Relaxed structures: CsNa2Au3Bi2

In CsNa2Au3Bi2, a fraction x of the Na atoms was replaced by K. Every composition used one cell of 8 atoms with 2 of these sites, and the atoms and the lattice relaxed.

CsNa2Au3Bi2 (R-3m), relaxed in HSE06 (our DFT code):
{"group": "R-3m", "cell": {"a": 5.94, "c": 24.424}, "sites": [["Au", "9d", 0, 0.5, 0.5], ["Bi", "6c", 0, 0, 0.2569], ["Cs", "3a", 0, 0, 0], ["Na", "6c", 0, 0, 0.434]]}

CsNa2Au3Bi2 (R-3m), relaxed in PBEsol (our DFT code):
{"group": "R-3m", "cell": {"a": 5.863, "c": 22.942}, "sites": [["Au", "9d", 0, 0.5, 0.5], ["Bi", "6c", 0, 0, 0.2632], ["Cs", "3a", 0, 0, 0], ["Na", "6c", 0, 0, 0.4311]]}

CsNa2Au3Bi2 (R-3m), relaxed in r2SCAN+SOC (our DFT code):
{"group": "R-3m", "cell": {"a": 5.775, "c": 25.513}, "sites": [["Au", "9d", 0, 0.5, 0.5], ["Bi", "6c", 0, 0, 0.2558], ["Cs", "3a", 0, 0, 0], ["Na", "6c", 0, 0, 0.4386]]}

CsNa2Au3Bi2 (R-3m), relaxed in AM05 (SIESTA):
{"group": "R-3m", "cell": {"a": 5.933, "c": 22.725}, "sites": [["Au", "9d", 0, 0.5, 0.5], ["Bi", "6c", 0, 0, 0.2656], ["Cs", "3a", 0, 0, 0], ["Na", "6c", 0, 0, 0.431]]}

CsKNaAu3Bi2 (R3m), relaxed in PBEsol (our DFT code):
{"group": "R3m", "cell": {"a": 6.062, "c": 22.626}, "sites": [["Au", "9b", 0.0012, 0.5006, 0.4983], ["Bi", "3a", 0, 0, 0.2598], ["Bi", "3a", 0, 0, 0.7367], ["Cs", "3a", 0, 0, 0.0021], ["K", "3a", 0, 0, 0.5765], ["Na", "3a", 0, 0, 0.4299]]}

CsKNaAu3Bi2 (R3m), relaxed in r2SCAN (our DFT code):
{"group": "R3m", "cell": {"a": 6.186, "c": 22.806}, "sites": [["Au", "9b", 0.1676, 0.3353, 0.8348], ["Bi", "3a", 0, 0, 0.2616], ["Bi", "3a", 0, 0, 0.742], ["Cs", "3a", 0, 0, 0.9983], ["K", "3a", 0, 0, 0.4234], ["Na", "3a", 0, 0, 0.5704]]}

CsKNaAu3Bi2 (R3m), relaxed in r2SCAN+SOC (our DFT code):
{"group": "R3m", "cell": {"a": 6.1, "c": 23.227}, "sites": [["Au", "9b", 0.1673, 0.3346, 0.836], ["Bi", "3a", 0, 0, 0.2622], ["Bi", "3a", 0, 0, 0.7434], ["Cs", "3a", 0, 0, 0.9981], ["K", "3a", 0, 0, 0.4227], ["Na", "3a", 0, 0, 0.5656]]}

CsKNaAu3Bi2 (R3m), relaxed in AM05 (SIESTA):
{"group": "R3m", "cell": {"a": 6.101, "c": 22.804}, "sites": [["Au", "9b", 0.0005, 0.5002, 0.5023], ["Bi", "3a", 0, 0, 0.2648], ["Bi", "3a", 0, 0, 0.739], ["Cs", "3a", 0, 0, 0.9975], ["K", "3a", 0, 0, 0.423], ["Na", "3a", 0, 0, 0.5687]]}

CsK2Au3Bi2 (R-3m), relaxed in HSE06 (our DFT code):
{"group": "R-3m", "cell": {"a": 6.495, "c": 22.432}, "sites": [["Au", "9d", 0, 0.5, 0.5], ["Bi", "6c", 0, 0, 0.2566], ["Cs", "3a", 0, 0, 0], ["K", "6c", 0, 0, 0.4212]]}

CsK2Au3Bi2 (R-3m), relaxed in PBEsol (our DFT code):
{"group": "R-3m", "cell": {"a": 6.269, "c": 22.285}, "sites": [["Au", "9d", 0, 0.5, 0.5], ["Bi", "6c", 0, 0, 0.2599], ["Cs", "3a", 0, 0, 0], ["K", "6c", 0, 0, 0.4231]]}

CsK2Au3Bi2 (R-3m), relaxed in r2SCAN+SOC (our DFT code):
{"group": "R-3m", "cell": {"a": 6.372, "c": 22.364}, "sites": [["Au", "9d", 0, 0.5, 0.5], ["Bi", "6c", 0, 0, 0.2588], ["Cs", "3a", 0, 0, 0], ["K", "6c", 0, 0, 0.4234]]}

CsK2Au3Bi2 (R-3m), relaxed in AM05 (SIESTA):
{"group": "R-3m", "cell": {"a": 6.301, "c": 22.488}, "sites": [["Au", "9d", 0, 0.5, 0.5], ["Bi", "6c", 0, 0, 0.2613], ["Cs", "3a", 0, 0, 0], ["K", "6c", 0, 0, 0.4229]]}
